Relaxed surfaces of VTi3N4 (Pm-3m)

Miller indices refer to the conventional cell with roughly a = 4.2 Å. A slab's termination, or an adsorbate's site, needn't be the most stable one. Unless it was free, the lattice is the bulk crystal's, which may come from another functional.

A (100) slab (24 N, 18 Ti and 6 V atoms), relaxed in r2SCAN with the first 16 atoms held:
48
Lattice="5.9674 0 0 0 5.9674 0 0 0 25.2489" pbc="T T F"
V 0 0 11.57
Ti 2.984 0 11.57
N 1.492 1.492 11.57
N 4.476 1.492 11.57
Ti 0 2.984 11.57
V 2.984 2.984 11.57
N 1.492 4.476 11.57
N 4.476 4.476 11.57
N 0 0 13.679
N 2.984 0 13.679
Ti 1.492 1.492 13.679
Ti 4.476 1.492 13.679
N 0 2.984 13.679
N 2.984 2.984 13.679
Ti 1.492 4.476 13.679
Ti 4.476 4.476 13.679
N 1.492 1.492 7.314
N 4.476 1.492 7.314
N 1.492 4.476 7.314
N 4.476 4.476 7.314
Ti 2.984 0 7.45
Ti 0 2.984 7.45
V 0 0 7.453
V 2.984 2.984 7.453
N 2.984 0 9.437
N 0 2.984 9.437
N 0 0 9.47
Ti 1.492 1.492 9.454
Ti 4.476 1.492 9.454
N 2.984 2.984 9.47
Ti 1.492 4.476 9.454
Ti 4.476 4.476 9.454
V 0 0 15.784
Ti 2.984 0 15.781
N 1.492 1.492 15.799
N 4.476 1.492 15.799
Ti 0 2.984 15.781
V 2.984 2.984 15.784
N 1.492 4.476 15.799
N 4.476 4.476 15.799
Ti 1.492 1.492 17.776
Ti 4.476 1.492 17.776
Ti 1.492 4.476 17.776
Ti 4.476 4.476 17.776
N 0 0 17.949
N 2.984 2.984 17.949
N 2.984 0 17.961
N 0 2.984 17.961
